Relaxed point defects in LiGeSbSe3 (P1)

Each is one defect in a periodic cell, named by the atoms that it adds and removes. Nearby atoms may have rearranged, and its site needn't be the most stable one. Unless it was free, the lattice is the bulk crystal's, which may come from another functional.

Se in place of one Li atom (Ge8Li7Sb8Se25, charge +2, atomic moments summing to 0.7 μB), loosely relaxed in r2SCAN+rVV10:
48
Lattice="-9.3207 0.4223 5.2168 -0.9325 2.8934 -10.2632 3.0446 -11.7671 0.0338" pbc="T T T"
Ge -0.102 -6.045 -8.48
Se -3.572 -1.005 -7.661
Se 0.576 -8.846 -7.297
Sb -3.645 -7.211 -6.915
Sb -2.325 -3.254 -6.877
Sb -1.067 0.692 -6.878
Se -1.429 -6.081 -5.863
Se -0.143 -2.172 -5.878
Se -5.814 1.707 -5.879
Se -7.127 -2.173 -5.799
Li -4.568 -0.54 -5.163
Li -5.882 -4.399 -5.089
Li -0.327 -8.33 -4.892
Se -7.049 -8.127 -4.949
Se -3.641 -3.359 -4.164
Se -2.358 0.546 -4.206
Se -4.952 -7.271 -4.098
Se -9.343 0.584 -4.126
Ge -2.5 -5.538 -3.502
Ge -8.164 -1.599 -3.457
Ge -1.101 -1.584 -3.514
Ge -6.799 2.12 -3.462
Se -5.886 -0.51 -2.563
Se -1.654 -8.474 -2.519
Se -7.244 -4.466 -2.458
Se -0.374 -4.504 -2.471
Sb -3.487 1.041 -1.83
Sb 0.984 -6.646 -1.73
Sb -4.614 -2.793 -1.703
Sb -6.098 -6.699 -1.566
Se 1.938 -9.553 -0.67
Se -5.096 -9.519 -0.683
Se -3.837 -5.591 -0.713
Se -2.471 -1.63 -0.7
Li -6.865 -0.054 -0.099
Li -8.249 -4.004 0.023
Li -2.596 -7.898 0.051
Li -1.33 -3.919 0.096
Se -0.315 -6.743 0.943
Se -1.643 -10.665 0.971
Se -7.333 -6.793 1.022
Se -6.05 -2.897 0.957
Ge -6.074 -9.015 1.686
Ge -4.824 -5.043 1.689
Ge -3.531 -1.113 1.717
Se -8.112 -0.053 2.202
Se -3.938 -7.865 2.579
Sb -7.066 -2.226 3.339

Se in place of one Li atom (Ge8Li7Sb8Se25, charge -2, atomic moments summing to 0.7 μB), loosely relaxed in r2SCAN+rVV10:
48
Lattice="-9.3207 0.4223 5.2168 -0.9325 2.8934 -10.2632 3.0446 -11.7671 0.0338" pbc="T T T"
Ge -0.178 -6.035 -8.596
Se 0.759 -8.879 -7.629
Se -3.595 -0.969 -7.514
Sb -3.676 -7.241 -6.862
Sb -1.085 0.63 -6.896
Sb -2.319 -3.281 -6.773
Se -0.12 -2.265 -5.959
Se -1.447 -6.074 -5.82
Se -7.126 -2.212 -5.767
Se -5.729 1.821 -5.76
Li -0.283 -8.454 -5.13
Li -5.897 -4.443 -5.077
Li 1.034 -4.47 -5.023
Li -4.613 -0.484 -5.023
Se -4.755 -7.068 -4.074
Se -3.724 -3.364 -4.114
Se -2.382 0.685 -4.145
Se -9.331 0.21 -3.971
Ge -3.729 -9.391 -3.476
Ge -2.584 -5.505 -3.453
Ge -8.19 -1.894 -3.233
Ge -0.901 -1.36 -3.09
Se -5.943 -0.678 -2.592
Se -0.222 -4.224 -2.491
Se -1.617 -8.332 -2.431
Se -7.287 -4.534 -2.445
Sb -0.285 -10.521 -1.728
Sb 0.986 -6.584 -1.703
Sb -5.982 -6.76 -1.635
Sb -4.879 -2.939 -1.613
Se 0.067 -0.662 -0.794
Se -5.124 -9.416 -0.679
Se 1.817 -9.239 -0.748
Se -2.699 -1.811 -0.656
Se -3.779 -5.619 -0.608
Li -6.59 0.314 -0.424
Li -1.329 -3.956 0.027
Li -2.659 -7.915 0.125
Se -1.55 -10.583 1.005
Se -7.355 -6.746 1.005
Se -0.448 -6.734 0.967
Se -6.014 -2.954 1.019
Ge -6.12 -9.009 1.729
Ge -3.545 -1.16 1.731
Se -7.82 -0.026 1.679
Ge -4.883 -5.023 1.776
Se -3.963 -7.889 2.637
Sb -7.384 -1.978 3.515

Se in place of one Sb atom (Ge8Li8Sb7Se25, charge +1), loosely relaxed in r2SCAN+rVV10:
48
Lattice="-9.3207 0.4223 5.2168 -0.9325 2.8934 -10.2632 3.0446 -11.7671 0.0338" pbc="T T T"
Li 2.103 -8.838 -10.221
Ge -0.222 -6.099 -8.637
Se 0.804 -8.836 -7.657
Se -3.579 -1.071 -7.72
Sb -2.336 -3.285 -6.901
Sb -0.998 0.696 -6.884
Sb -3.659 -7.215 -6.78
Se -0.104 -2.166 -5.89
Se -7.055 -2.246 -5.839
Se -5.797 1.739 -5.818
Se -1.458 -6.114 -5.747
Li -0.215 -8.385 -5.105
Li -5.864 -4.496 -5.105
Li 1.049 -4.448 -5.081
Li -4.584 -0.554 -5.142
Se -4.939 -7.258 -4.245
Se -3.671 -3.316 -4.16
Se -2.378 0.589 -4.236
Se -9.275 0.447 -4.102
Ge -1.159 -1.588 -3.541
Ge -3.76 -9.446 -3.429
Ge -2.499 -5.52 -3.438
Ge -8.083 -1.697 -3.428
Se -1.59 -8.358 -2.488
Se -7.168 -4.532 -2.463
Se -0.32 -4.432 -2.501
Se -5.952 -0.543 -2.487
Sb 0.959 -6.674 -1.791
Se -5.877 -6.477 -1.79
Sb -0.347 -10.61 -1.742
Sb -4.67 -2.757 -1.716
Se -5.111 -9.497 -0.65
Se 1.818 -9.5 -0.668
Se -3.924 -5.686 -0.699
Se -2.46 -1.662 -0.691
Li -6.976 0.003 0.049
Li -2.654 -7.98 0.057
Li -1.229 -3.911 0.055
Se -0.461 -6.767 0.928
Se -1.613 -10.643 0.99
Se -7.335 -6.767 1.013
Se -6.057 -2.887 1.001
Ge -6.119 -8.983 1.692
Ge -3.457 -1.091 1.674
Ge -4.92 -5.05 1.768
Se -8.295 -0.024 2.649
Se -3.953 -7.871 2.652
Sb -7.07 -2.266 3.421

Se in place of one Ge atom (Ge7Li8Sb8Se25, charge +2), loosely relaxed in r2SCAN+rVV10:
48
Lattice="-9.3207 0.4223 5.2168 -0.9325 2.8934 -10.2632 3.0446 -11.7671 0.0338" pbc="T T T"
Ge -0.102 -5.97 -8.549
Se 0.77 -8.83 -7.658
Se -3.616 -1.038 -7.614
Sb -3.624 -7.186 -6.898
Sb -1.001 0.681 -6.94
Sb -2.331 -3.247 -6.846
Se -1.265 -6.112 -6.106
Se -5.839 1.723 -5.856
Se -0.114 -2.11 -5.845
Se -7.056 -2.284 -5.749
Li -0.206 -8.38 -5.085
Li -5.923 -4.615 -5.055
Li -4.649 -0.456 -5.132
Li -7.17 -8.461 -4.992
Se -9.342 0.53 -4.18
Se -2.411 0.593 -4.226
Se -4.964 -7.259 -4.108
Se -3.653 -3.451 -4.092
Se -2.339 -5.328 -3.526
Ge -1.144 -1.552 -3.507
Ge -3.799 -9.447 -3.412
Ge -8.127 -1.686 -3.436
Se -1.584 -8.353 -2.539
Se -7.246 -4.456 -2.454
Se -0.331 -4.393 -2.538
Se -5.915 -0.586 -2.545
Sb -0.368 -10.616 -1.777
Sb 1.033 -6.802 -1.698
Sb -5.998 -6.729 -1.687
Sb -4.74 -2.773 -1.564
Se 1.831 -9.432 -0.753
Se -5.087 -9.545 -0.69
Se -2.516 -1.648 -0.681
Se -3.821 -5.582 -0.619
Li -2.603 -7.886 0.041
Li -8.247 -3.988 0.037
Li -6.955 -0.059 0.009
Li -1.367 -3.937 0.084
Se -1.703 -10.675 0.968
Se -0.404 -6.722 0.991
Se -6.052 -2.885 0.975
Se -7.338 -6.828 1.059
Ge -6.1 -8.997 1.703
Ge -4.845 -5.077 1.714
Ge -3.511 -1.071 1.671
Se -3.956 -7.855 2.653
Se -8.297 -0.025 2.662
Sb -7.065 -2.262 3.436

Se in place of one Ge atom (Ge7Li8Sb8Se25, charge +1, atomic moments summing to 0.7 μB), relaxed in r2SCAN+rVV10:
48
Lattice="-9.3207 0.4223 5.2168 -0.9325 2.8934 -10.2632 3.0446 -11.7671 0.0338" pbc="T T T"
Ge -0.142 -6.041 -8.55
Se 0.791 -8.843 -7.703
Se -3.597 -1.038 -7.624
Sb -3.566 -7.171 -6.893
Sb -2.317 -3.278 -6.861
Sb -1.002 0.679 -6.919
Se -1.245 -6.122 -6.168
Se -0.103 -2.133 -5.86
Se -5.837 1.716 -5.83
Se -7.055 -2.297 -5.743
Li -0.217 -8.367 -5.124
Li -4.621 -0.458 -5.135
Li -7.155 -8.449 -4.998
Li -5.929 -4.627 -5.028
Se -2.384 0.609 -4.265
Se -9.321 0.525 -4.167
Se -4.953 -7.256 -4.12
Se -3.692 -3.412 -4.083
Ge -1.142 -1.561 -3.507
Ge -3.805 -9.449 -3.406
Se -2.373 -5.249 -3.39
Ge -8.122 -1.692 -3.423
Se -5.917 -0.584 -2.552
Se -1.584 -8.334 -2.543
Se -7.258 -4.492 -2.454
Se -0.325 -4.343 -2.493
Sb -0.355 -10.588 -1.783
Sb 1.03 -6.797 -1.705
Sb -6.009 -6.743 -1.684
Sb -4.755 -2.783 -1.588
Se 1.861 -9.411 -0.858
Se -5.087 -9.557 -0.672
Se -2.512 -1.66 -0.695
Se -3.857 -5.587 -0.561
Li -2.618 -7.887 0.041
Li -6.956 -0.069 0.013
Li -8.248 -4.002 0.056
Li -1.353 -3.939 0.104
Se -1.7 -10.666 0.918
Se -7.357 -6.82 1.035
Se -0.42 -6.732 0.97
Se -6.066 -2.857 0.991
Ge -3.511 -1.082 1.642
Ge -6.122 -8.999 1.73
Ge -4.855 -5.058 1.748
Se -3.955 -7.855 2.676
Se -8.306 -0.041 2.661
Sb -7.07 -2.268 3.447

Li in place of one Se atom (Ge8Li9Sb8Se23, charge +1), loosely relaxed in r2SCAN+rVV10:
48
Lattice="-9.3207 0.4223 5.2168 -0.9325 2.8934 -10.2632 3.0446 -11.7671 0.0338" pbc="T T T"
Ge -0.031 -6.026 -8.699
Se 0.781 -8.842 -7.626
Se -3.63 -1.078 -7.455
Sb -3.614 -7.27 -6.935
Sb -2.284 -3.308 -6.874
Sb -0.973 0.72 -6.888
Se -7.18 -2.1 -5.889
Se -0.007 -2.148 -5.888
Se -5.831 1.739 -5.902
Se -1.419 -6.187 -5.802
Li -0.186 -8.393 -5.103
Li -5.882 -4.496 -5.112
Li -4.564 -0.479 -5.021
Se -2.239 0.544 -4.182
Se -4.872 -7.245 -4.109
Se -3.568 -3.509 -4.113
Se -9.344 0.587 -4.13
Ge -2.684 -5.95 -3.599
Ge -0.905 -1.503 -3.577
Ge -8.096 -1.624 -3.461
Ge -6.76 2.155 -3.453
Se -7.185 -4.435 -2.581
Se -5.865 -0.549 -2.599
Se -1.527 -8.468 -2.513
Li -1.486 -3.772 -2.33
Sb 0.771 -6.231 -1.879
Sb -0.238 -10.656 -1.705
Sb -6.02 -6.691 -1.656
Sb -4.662 -2.846 -1.731
Se -5.064 -9.48 -0.658
Se 1.923 -9.468 -0.714
Se -3.77 -5.578 -0.663
Se -2.389 -1.861 -0.653
Li -8.126 -4.083 -0.108
Li -0.1 -0.072 -0.076
Li -2.559 -7.877 0.021
Li -6.919 -0.058 -0.004
Li -1.384 -3.981 0.64
Se -1.642 -10.778 0.944
Se -0.356 -6.687 0.879
Se -7.372 -6.666 1.025
Se -6.038 -2.878 0.978
Ge -6.1 -8.881 1.744
Ge -4.858 -5.107 1.724
Ge -3.549 -1.2 1.737
Se -3.886 -7.819 2.625
Se -8.21 0.083 2.597
Sb -7.143 -2.398 3.364

Li in place of one Se atom (Ge8Li9Sb8Se23, charge +3), loosely relaxed in r2SCAN+rVV10:
48
Lattice="-9.3207 0.4223 5.2168 -0.9325 2.8934 -10.2632 3.0446 -11.7671 0.0338" pbc="T T T"
Ge -0.121 -5.954 -8.614
Se 0.884 -8.777 -7.724
Se -3.63 -1.034 -7.417
Sb -3.599 -7.212 -6.966
Sb -0.951 0.728 -6.922
Sb -2.305 -3.255 -6.773
Se -0.008 -2.113 -5.867
Se -5.911 1.65 -5.886
Se -1.398 -6.123 -5.849
Se -7.093 -2.232 -5.821
Li -0.13 -8.321 -5.159
Li -5.905 -4.552 -5.111
Li -4.59 -0.596 -4.999
Se -9.37 0.506 -4.16
Se -2.241 0.45 -4.161
Se -4.753 -7.19 -4.11
Se -3.68 -3.488 -4.129
Ge -2.647 -5.886 -3.634
Ge -8.157 -1.704 -3.471
Ge -0.903 -1.546 -3.54
Ge -6.799 2.13 -3.482
Se -1.541 -8.565 -2.684
Se -5.869 -0.516 -2.558
Se -7.178 -4.459 -2.524
Li -1.886 -3.68 -2.28
Sb -3.426 1.011 -1.843
Sb 1.037 -6.757 -1.749
Sb -5.914 -6.682 -1.664
Sb -4.78 -2.831 -1.714
Se 1.784 -9.139 -0.839
Se -5.018 -9.494 -0.691
Se -3.689 -5.529 -0.633
Se -2.454 -1.781 -0.646
Li -8.089 -4.008 -0.153
Li -2.534 -7.877 0.008
Li -0.046 -0.305 0.005
Li -6.872 -0.041 -0.025
Li -1.48 -3.955 0.653
Se -1.606 -10.678 0.934
Se -7.301 -6.747 1.008
Se -0.354 -6.619 1.012
Se -6.015 -2.821 0.992
Ge -6.022 -8.955 1.66
Ge -4.802 -5.049 1.743
Ge -3.487 -1.112 1.689
Se -3.88 -7.84 2.598
Se -8.245 0.126 2.693
Sb -7.114 -2.26 3.359

Li in place of one Se atom (Ge8Li9Sb8Se23, charge -1), relaxed in r2SCAN+rVV10:
48
Lattice="-9.3207 0.4223 5.2168 -0.9325 2.8934 -10.2632 3.0446 -11.7671 0.0338" pbc="T T T"
Ge -0.316 -6.34 -8.646
Se 0.786 -8.948 -7.662
Sb -2.422 -3.295 -6.954
Sb -1.071 0.575 -6.874
Sb -3.83 -7.283 -6.692
Se -0.218 -2.25 -5.903
Se -5.783 1.69 -5.898
Se -1.533 -6.081 -5.784
Se -7.099 -2.192 -5.802
Li -0.276 -8.36 -5.264
Li 0.975 -4.602 -5.341
Li -5.988 -4.585 -5.029
Li -4.83 -0.558 -4.838
Se -5.013 -7.172 -4.324
Se -2.49 0.561 -4.29
Se -3.748 -3.306 -4.183
Se -9.132 0.687 -4.059
Ge -1.311 -1.604 -3.519
Ge -3.809 -9.476 -3.415
Ge -2.755 -5.615 -3.445
Ge -8.019 -1.556 -3.423
Se -6.012 -0.315 -2.484
Se -6.982 -4.56 -2.378
Se -1.698 -8.255 -2.347
Se -0.541 -4.462 -2.21
Sb -0.44 -10.622 -1.681
Sb 0.853 -6.695 -1.703
Sb -4.73 -2.955 -1.709
Sb -5.023 -5.902 -1.252
Se -2.418 -1.445 -0.847
Se 1.815 -9.511 -0.684
Se -5.205 -9.521 -0.648
Li -2.202 -5.468 -0.329
Li 3 -11.735 -0.024
Li -0.986 -3.229 0.005
Li -7.037 0.027 0.022
Li -2.625 -8.469 0.262
Se -1.522 -10.671 0.937
Se -0.469 -6.95 0.972
Se -7.45 -6.679 1.044
Se -6.284 -2.898 0.951
Ge -5.238 -5.158 1.451
Ge -3.409 -1.233 1.631
Ge -6.202 -9.035 1.675
Se -2.479 -4.047 1.969
Se -8.297 -0.045 2.547
Se -4.048 -7.924 2.555
Sb -7.105 -2.327 3.399

Li in place of one Se atom (Ge8Li9Sb8Se23, charge -3), loosely relaxed in r2SCAN+rVV10:
48
Lattice="-9.3207 0.4223 5.2168 -0.9325 2.8934 -10.2632 3.0446 -11.7671 0.0338" pbc="T T T"
Ge -0.223 -5.985 -8.561
Se 0.673 -8.801 -7.562
Se -3.679 -0.915 -7.585
Sb -1.102 0.722 -6.883
Sb -3.745 -7.23 -6.83
Sb -2.535 -3.217 -6.759
Se -1.496 -6.05 -5.958
Se -7.077 -2.199 -5.776
Se -0.231 -2.127 -5.826
Se -5.821 1.84 -5.842
Li -0.354 -8.323 -5.082
Li 0.947 -4.402 -5.073
Li -4.656 -0.426 -5.038
Li -5.948 -4.459 -4.918
Se -5.042 -6.897 -4.272
Se -3.709 -3.163 -4.26
Se -2.409 0.639 -4.173
Se -9.389 0.621 -4.096
Ge -2.844 -5.423 -3.624
Ge -1.281 -1.617 -3.45
Ge -8.081 -1.539 -3.413
Ge -6.779 2.055 -3.369
Se -5.978 -0.321 -2.644
Se -1.656 -8.373 -2.496
Se -0.276 -4.382 -2.519
Se -7.491 -4.409 -2.405
Sb 1.036 -6.687 -1.721
Sb -5.982 -6.496 -1.718
Sb -3.365 1.074 -1.669
Li -1.755 -6.162 -1.25
Sb -3.982 -4.654 -0.981
Se 1.859 -9.387 -0.761
Se -2.301 -1.333 -0.689
Se -5.139 -9.54 -0.644
Li -7.009 -0.113 -0.072
Li -0.118 -0.009 -0.06
Li -1.342 -3.645 0.059
Li -2.588 -8.317 0.279
Se -1.824 -10.723 0.925
Se -0.473 -6.683 0.871
Se -7.36 -6.764 0.959
Se -6.174 -2.765 0.968
Ge -4.877 -4.938 1.578
Ge -3.465 -1.084 1.566
Ge -6.174 -8.952 1.701
Se -3.972 -7.806 2.514
Se -8.349 0.01 2.629
Sb -7.147 -2.245 3.343

Li in place of one Se atom (Ge8Li9Sb8Se23, charge +2, atomic moments summing to 0.5 μB), loosely relaxed in r2SCAN+rVV10:
48
Lattice="-9.3207 0.4223 5.2168 -0.9325 2.8934 -10.2632 3.0446 -11.7671 0.0338" pbc="T T T"
Ge -0.054 -6.026 -8.696
Se 0.823 -8.823 -7.641
Se -3.622 -1.071 -7.432
Sb -3.617 -7.237 -6.952
Sb -0.948 0.725 -6.902
Sb -2.28 -3.304 -6.839
Se -7.169 -2.166 -5.869
Se -0.016 -2.158 -5.882
Se -5.893 1.681 -5.882
Se -1.415 -6.17 -5.822
Li -0.157 -8.356 -5.108
Li -5.905 -4.497 -5.12
Li -4.576 -0.549 -4.995
Se -2.223 0.494 -4.18
Se -4.828 -7.231 -4.094
Se -3.606 -3.494 -4.135
Se -9.337 0.566 -4.147
Ge -2.671 -5.934 -3.633
Ge -0.901 -1.528 -3.559
Ge -8.111 -1.649 -3.461
Ge -6.798 2.148 -3.441
Se -1.519 -8.499 -2.598
Se -7.176 -4.462 -2.562
Se -5.881 -0.562 -2.585
Li -1.682 -3.76 -2.307
Sb 0.813 -6.292 -1.87
Sb -3.294 1.088 -1.769
Sb -4.712 -2.842 -1.724
Sb -5.958 -6.686 -1.648
Se 1.882 -9.41 -0.755
Se -5.048 -9.492 -0.648
Se -3.728 -5.564 -0.648
Se -2.419 -1.828 -0.65
Li -8.096 -4.049 -0.158
Li -0.099 -0.03 -0.071
Li -2.549 -7.884 -0.007
Li -6.893 -0.055 -0.007
Li -1.4 -3.977 0.659
Se -1.627 -10.745 0.939
Se -0.355 -6.705 0.894
Se -6.017 -2.852 0.988
Se -7.37 -6.718 1.063
Ge -6.093 -8.905 1.744
Ge -4.821 -5.077 1.742
Ge -3.507 -1.168 1.706
Se -3.897 -7.833 2.623
Se -8.215 0.108 2.621
Sb -7.119 -2.303 3.374

Li in place of one Se atom (Ge8Li9Sb8Se23, charge -2, atomic moments summing to 0.6 μB), loosely relaxed in r2SCAN+rVV10:
48
Lattice="-9.3207 0.4223 5.2168 -0.9325 2.8934 -10.2632 3.0446 -11.7671 0.0338" pbc="T T T"
Ge -0.226 -5.989 -8.614
Se -3.659 -0.928 -7.565
Se 0.681 -8.782 -7.545
Sb -1.097 0.744 -6.886
Sb -3.771 -7.238 -6.841
Sb -2.517 -3.235 -6.757
Se -1.544 -6.068 -5.873
Se -7.045 -2.158 -5.789
Se -0.223 -2.126 -5.826
Se -5.822 1.835 -5.839
Li 0.946 -4.391 -5.071
Li -0.342 -8.326 -5.039
Li -5.945 -4.454 -4.99
Li -4.656 -0.42 -5.035
Se -5.06 -6.888 -4.273
Se -3.719 -3.236 -4.22
Se -2.402 0.622 -4.152
Se -9.376 0.671 -4.11
Ge -2.895 -5.515 -3.665
Ge -1.251 -1.613 -3.452
Ge -8.063 -1.5 -3.427
Ge -6.77 2.065 -3.359
Se -5.979 -0.319 -2.628
Se -1.637 -8.401 -2.49
Se -7.501 -4.367 -2.45
Se -0.249 -4.399 -2.507
Sb 1.055 -6.632 -1.726
Sb -6.039 -6.422 -1.726
Sb -3.364 1.044 -1.657
Li -1.754 -6.155 -1.335
Sb -4.007 -4.564 -1.007
Se 1.846 -9.445 -0.672
Se -2.365 -1.395 -0.681
Se -5.145 -9.502 -0.645
Li -7.027 -0.086 -0.084
Li -0.161 -0.079 -0.056
Li -1.298 -3.652 0.087
Li -2.552 -8.356 0.288
Se -0.507 -6.673 0.843
Se -1.827 -10.739 0.944
Se -6.131 -2.79 0.948
Se -7.362 -6.731 0.954
Ge -4.864 -4.933 1.594
Ge -3.472 -1.081 1.592
Ge -6.173 -8.928 1.678
Se -3.972 -7.814 2.5
Se -8.336 -0.004 2.623
Sb -7.107 -2.25 3.355

Li in place of one Sb atom (Ge8Li9Sb7Se24, charge -2), relaxed in r2SCAN+rVV10:
48
Lattice="-9.3207 0.4223 5.2168 -0.9325 2.8934 -10.2632 3.0446 -11.7671 0.0338" pbc="T T T"
Ge 0.02 -5.985 -8.602
Se 0.76 -8.83 -7.61
Se -3.57 -1.008 -7.576
Sb -1.053 0.692 -6.952
Sb -2.315 -3.265 -6.88
Sb -3.706 -7.244 -6.748
Se -1.45 -6.116 -5.789
Se -7.078 -2.243 -5.774
Se -0.125 -2.165 -5.843
Se -5.766 1.717 -5.842
Li -0.252 -8.38 -5.087
Li -5.927 -4.544 -4.952
Li -4.63 -0.576 -5.05
Li -10.199 3.29 -5.001
Se -3.678 -3.346 -4.172
Se -9.41 0.546 -4.172
Se -2.397 0.564 -4.172
Se -4.963 -7.262 -4.108
Ge -3.823 -9.411 -3.455
Ge -1.179 -1.61 -3.461
Ge -2.51 -5.583 -3.436
Ge -8.114 -1.794 -3.387
Se -0.245 -4.426 -2.573
Se -1.597 -8.36 -2.499
Se -7.196 -4.48 -2.506
Se -5.944 -0.563 -2.512
Sb 0.991 -6.674 -1.842
Sb -0.379 -10.649 -1.665
Li -5.825 -6.626 -1.68
Sb -4.709 -2.849 -1.718
Se 1.877 -9.526 -0.711
Se -5.149 -9.393 -0.711
Se -3.707 -5.485 -0.665
Se -2.472 -1.628 -0.73
Li -2.617 -7.813 0.037
Li -8.216 -4.048 -0.024
Li -1.436 -4.046 -0.037
Li -6.971 0.082 -0.019
Se -7.329 -6.821 0.932
Se -0.349 -6.718 0.944
Se -1.723 -10.673 0.989
Se -6.052 -2.856 0.968
Ge -4.747 -5.044 1.589
Ge -6.13 -8.999 1.68
Ge -3.53 -1.067 1.679
Se -8.295 -0.055 2.615
Se -3.972 -7.875 2.666
Sb -7.06 -2.319 3.422

Li in place of one Sb atom (Ge8Li9Sb7Se24, charge -1, atomic moments summing to 0.7 μB), relaxed in r2SCAN+rVV10:
48
Lattice="-9.3207 0.4223 5.2168 -0.9325 2.8934 -10.2632 3.0446 -11.7671 0.0338" pbc="T T T"
Ge 0.022 -5.951 -8.617
Se 0.756 -8.845 -7.605
Se -3.575 -1.013 -7.582
Sb -2.318 -3.257 -6.868
Sb -1.042 0.697 -6.94
Sb -3.71 -7.237 -6.752
Se -1.443 -6.114 -5.794
Se -7.077 -2.24 -5.779
Se -0.122 -2.162 -5.839
Se -5.773 1.707 -5.848
Li -0.24 -8.376 -5.082
Li -5.926 -4.542 -4.962
Li -4.629 -0.578 -5.047
Li -10.192 3.28 -4.992
Se -3.676 -3.344 -4.18
Se -9.401 0.549 -4.169
Se -2.394 0.572 -4.165
Se -4.964 -7.257 -4.109
Ge -3.829 -9.381 -3.458
Ge -2.523 -5.553 -3.455
Ge -1.167 -1.606 -3.458
Ge -8.108 -1.795 -3.394
Se -0.267 -4.429 -2.567
Se -1.585 -8.378 -2.504
Se -7.217 -4.491 -2.519
Se -5.936 -0.584 -2.507
Sb 0.978 -6.658 -1.842
Li -5.84 -6.635 -1.683
Sb -4.694 -2.842 -1.702
Sb -3.435 1.11 -1.701
Se 1.868 -9.54 -0.708
Se -5.146 -9.405 -0.71
Se -3.72 -5.507 -0.667
Se -2.48 -1.65 -0.729
Li -2.606 -7.823 0.032
Li -1.443 -4.058 -0.036
Li -8.225 -4.05 -0.028
Li -6.968 0.082 -0.018
Se -7.323 -6.802 0.932
Se -0.335 -6.724 0.94
Se -1.718 -10.678 1.001
Se -6.047 -2.872 0.956
Ge -4.754 -5.038 1.587
Ge -6.132 -8.95 1.679
Ge -3.528 -1.067 1.696
Se -8.281 -0.069 2.623
Se -3.968 -7.875 2.658
Sb -7.054 -2.316 3.434

Li in place of one Ge atom (Ge7Li9Sb8Se24, charge -1), loosely relaxed in r2SCAN+rVV10:
48
Lattice="-9.3207 0.4223 5.2168 -0.9325 2.8934 -10.2632 3.0446 -11.7671 0.0338" pbc="T T T"
Ge -0.133 -6.057 -8.558
Se 0.784 -8.848 -7.683
Se -3.574 -1.014 -7.688
Sb -2.343 -3.294 -6.858
Sb -1.034 0.677 -6.902
Sb -3.554 -7.188 -6.843
Se -1.404 -6.085 -5.887
Se -0.129 -2.139 -5.856
Se -7.106 -2.208 -5.789
Se -5.744 1.721 -5.814
Li -0.298 -8.375 -5.119
Li -5.865 -4.461 -5.051
Li 1.021 -4.441 -5.089
Li -4.549 -0.66 -5.068
Li -7.108 -8.382 -5.027
Se -3.706 -3.207 -4.193
Se -2.363 0.627 -4.209
Se -4.868 -7.216 -4.08
Se -9.346 0.528 -4.13
Li -2.538 -5.463 -3.551
Ge -1.169 -1.625 -3.488
Ge -3.737 -9.515 -3.429
Ge -8.127 -1.66 -3.415
Se -0.256 -4.396 -2.559
Se -1.614 -8.364 -2.477
Se -7.254 -4.488 -2.458
Se -5.98 -0.506 -2.461
Sb 0.947 -6.593 -1.781
Sb -4.68 -2.74 -1.794
Sb -0.314 -10.587 -1.712
Sb -6.005 -6.735 -1.685
Se 1.891 -9.483 -0.717
Se -3.774 -5.618 -0.708
Se -2.48 -1.65 -0.706
Se -5.113 -9.569 -0.619
Li -1.279 -3.953 -0.029
Li -2.625 -7.891 0.066
Li -6.976 -0.083 0.09
Se -1.707 -10.675 0.965
Se -7.385 -6.831 1.028
Se -0.413 -6.738 0.961
Se -6.056 -2.852 0.971
Ge -4.796 -5.051 1.652
Ge -3.52 -1.128 1.652
Ge -6.157 -9.024 1.767
Se -3.947 -7.863 2.648
Se -8.295 -0.055 2.651
Sb -7.09 -2.331 3.411

Sb in place of one Se atom (Ge8Li8Sb9Se23, charge -1), relaxed in r2SCAN+rVV10:
48
Lattice="-9.3207 0.4223 5.2168 -0.9325 2.8934 -10.2632 3.0446 -11.7671 0.0338" pbc="T T T"
Ge -0.069 -6.01 -8.588
Se 0.692 -8.873 -7.66
Se -3.614 -1.006 -7.573
Sb -2.345 -3.278 -6.869
Sb -1.063 0.688 -6.934
Sb -3.666 -7.207 -6.825
Se -1.441 -6.093 -5.852
Se -0.134 -2.152 -5.863
Se -7.101 -2.212 -5.794
Se -5.794 1.735 -5.843
Li -0.256 -8.373 -5.094
Li 1.047 -4.443 -5.131
Li -5.921 -4.536 -5.036
Li -4.617 -0.543 -5.025
Se -5.005 -7.259 -4.189
Se -3.681 -3.342 -4.18
Se -2.377 0.61 -4.203
Se -9.335 0.601 -4.132
Ge -2.49 -5.518 -3.459
Ge -1.166 -1.591 -3.51
Ge -8.036 -1.6 -3.395
Ge -6.817 2.2 -3.443
Se -0.278 -4.407 -2.57
Se -5.962 -0.431 -2.557
Se -1.589 -8.39 -2.515
Se -7.256 -4.405 -2.468
Sb -0.379 -10.629 -1.732
Sb -6.003 -6.695 -1.73
Sb 0.949 -6.666 -1.74
Sb -4.564 -2.964 -1.646
Se -5.116 -9.507 -0.661
Se 1.855 -9.473 -0.713
Sb -3.617 -5.569 -0.706
Se -2.437 -1.668 -0.683
Li -1.196 -3.877 0.006
Li -6.945 -0.044 -0.03
Li -2.464 -8.155 0.142
Se -1.723 -10.704 0.966
Se -7.364 -6.776 0.998
Se -0.377 -6.749 0.955
Se -6.094 -2.833 0.986
Ge -6.148 -8.965 1.707
Ge -4.867 -4.997 1.73
Ge -3.533 -1.141 1.668
Se -3.967 -7.845 2.642
Se -8.316 -0.025 2.616
Sb -7.079 -2.269 3.404
Li -6.252 -11.325 5.228
